Relaxed structures: Fm-3m SrF2(110) on Pnma Sb2Se3(100)

2 cells of SrF2(110) on 1 of Sb2Se3(100), with [1-10] along [010]; the film is strained by +0.8% and −2.2% in the plane and +0.8% along its normal. The learned potential PET-MAD placed the film on the substrate, for up to three pairs of terminations. DFT then relaxed up to 6 Å on each side of the interface, with the rest of the substrate held and the rest of the film rigid, and the same atoms of each slab alone.

The interface (36 F, 16 Sb, 24 Se and 18 Sr atoms), relaxed in r2SCAN+rVV10:
94
Lattice="3.9915 0 0 0 11.6356 0 0 0 56" pbc="T T F"
Se 0.994 2.22 7.159
Sb 2.986 0.526 8.031
Se 2.988 5.281 7.976
Sb 0.992 4.043 9.221
Se 0.998 10.084 9.155
Sb 2.988 7.879 10.138
Se 2.992 1.492 10.409
Se 0.994 6.416 11.241
Sb 0.993 11.212 11.484
Se 2.994 9.385 12.309
Se 0.998 3.567 13.263
Sb 2.994 5.378 14.043
Se 2.994 0.633 14.255
Se 0.998 7.304 15.144
Sb 0.998 1.996 15.425
Sb 2.994 9.64 16.144
Se 2.994 4.331 16.424
Se 0.998 11.002 17.314
Sb 0.998 6.258 17.526
Se 2.994 8.068 18.305
Se 0.998 2.251 19.26
Sb 2.994 0.44 20.039
Se 2.994 5.184 20.251
Se 0.998 10.149 21.141
Sb 0.998 3.822 21.421
Sb 2.994 7.814 22.14
Se 2.994 1.487 22.421
Se 0.998 6.451 23.31
Sb 0.998 11.196 23.523
Se 2.994 9.385 24.302
Se 1.013 3.546 25.212
Sb 3.012 5.389 26.049
Se 3.007 0.624 26.267
Se 1.012 7.305 27.068
Sb 1.012 2.112 27.411
Sb 3.006 9.89 28.038
Se 3.009 4.228 28.371
Se 1.01 11.06 29.373
Sb 1.014 6.457 29.52
Se 3.009 8.112 30.252
F 1.022 6.148 32.298
F 1.022 3.361 32.415
F 1.022 0.351 32.493
Sr 3.018 4.692 32.525
F 1.021 9.197 32.527
Sr 3.018 10.585 32.548
Sr 1.022 1.826 34.421
F 3.018 6.159 34.428
Sr 1.022 7.66 34.399
F 3.018 0.372 34.516
F 3.018 3.305 34.478
F 3.018 9.11 34.504
F 1.022 0.393 36.519
F 1.022 3.273 36.51
Sr 3.018 4.74 36.53
F 1.022 6.21 36.49
F 1.022 9.071 36.51
Sr 3.018 10.552 36.535
F 3.018 0.356 38.565
Sr 1.022 1.828 38.564
F 3.018 3.3 38.564
F 3.018 6.173 38.565
Sr 1.022 7.646 38.564
F 3.018 9.118 38.564
F 1.022 0.391 40.621
F 1.022 3.265 40.621
Sr 3.018 4.737 40.621
F 1.022 6.209 40.621
F 1.022 9.082 40.621
Sr 3.018 10.555 40.621
F 3.018 0.356 42.678
Sr 1.022 1.828 42.678
F 3.018 3.3 42.677
F 3.018 6.173 42.678
Sr 1.022 7.646 42.678
F 3.018 9.118 42.677
F 1.023 0.391 44.745
F 1.023 3.262 44.746
Sr 3.018 4.736 44.711
F 1.023 6.209 44.745
F 1.023 9.08 44.746
Sr 3.018 10.554 44.711
F 3.018 0.36 46.763
F 3.018 3.295 46.764
F 3.018 6.178 46.763
F 3.018 9.113 46.764
Sr 1.021 1.828 46.856
Sr 1.021 7.646 46.856
Sr 3.019 4.736 48.687
Sr 3.019 10.553 48.687
F 1.024 0.297 48.829
F 1.024 3.356 48.835
F 1.024 6.115 48.829
F 1.024 9.173 48.835

The strained slab of Fm-3m SrF2(110) alone (36 F and 18 Sr atoms), relaxed in r2SCAN+rVV10:
54
Lattice="3.9915 0 0 0 11.6356 0 0 0 30.24" pbc="T T F"
F 1.024 0.289 6.912
F 1.024 3.348 6.906
F 1.024 6.107 6.912
F 1.024 9.166 6.906
Sr 3.019 4.728 7.053
Sr 3.019 10.546 7.053
Sr 1.022 1.82 8.884
Sr 1.022 7.638 8.884
F 3.019 0.352 8.977
F 3.019 3.287 8.977
F 3.019 6.17 8.977
F 3.019 9.105 8.977
F 1.023 0.384 10.997
F 1.023 3.254 10.996
Sr 3.018 4.728 11.028
F 1.023 6.202 10.997
F 1.023 9.072 10.996
Sr 3.018 10.546 11.028
F 3.018 0.347 13.063
Sr 1.023 1.819 13.063
F 3.019 3.291 13.063
F 3.018 6.165 13.063
Sr 1.023 7.637 13.063
F 3.019 9.109 13.063
F 1.023 0.382 15.12
F 1.023 3.256 15.12
Sr 3.018 4.728 15.12
F 1.023 6.2 15.12
F 1.023 9.074 15.12
Sr 3.018 10.546 15.12
F 3.018 0.347 17.177
Sr 1.023 1.819 17.177
F 3.019 3.291 17.176
F 3.018 6.165 17.177
Sr 1.023 7.637 17.177
F 3.019 9.109 17.176
F 1.023 0.383 19.244
F 1.023 3.253 19.245
Sr 3.018 4.728 19.21
F 1.023 6.201 19.244
F 1.023 9.071 19.245
Sr 3.018 10.546 19.21
F 3.019 0.352 21.262
F 3.019 3.286 21.263
F 3.019 6.17 21.262
F 3.019 9.104 21.263
Sr 1.022 1.819 21.355
Sr 1.022 7.637 21.355
Sr 3.02 4.727 23.186
Sr 3.02 10.545 23.186
F 1.025 0.288 23.328
F 1.025 3.347 23.334
F 1.025 6.106 23.328
F 1.025 9.165 23.334
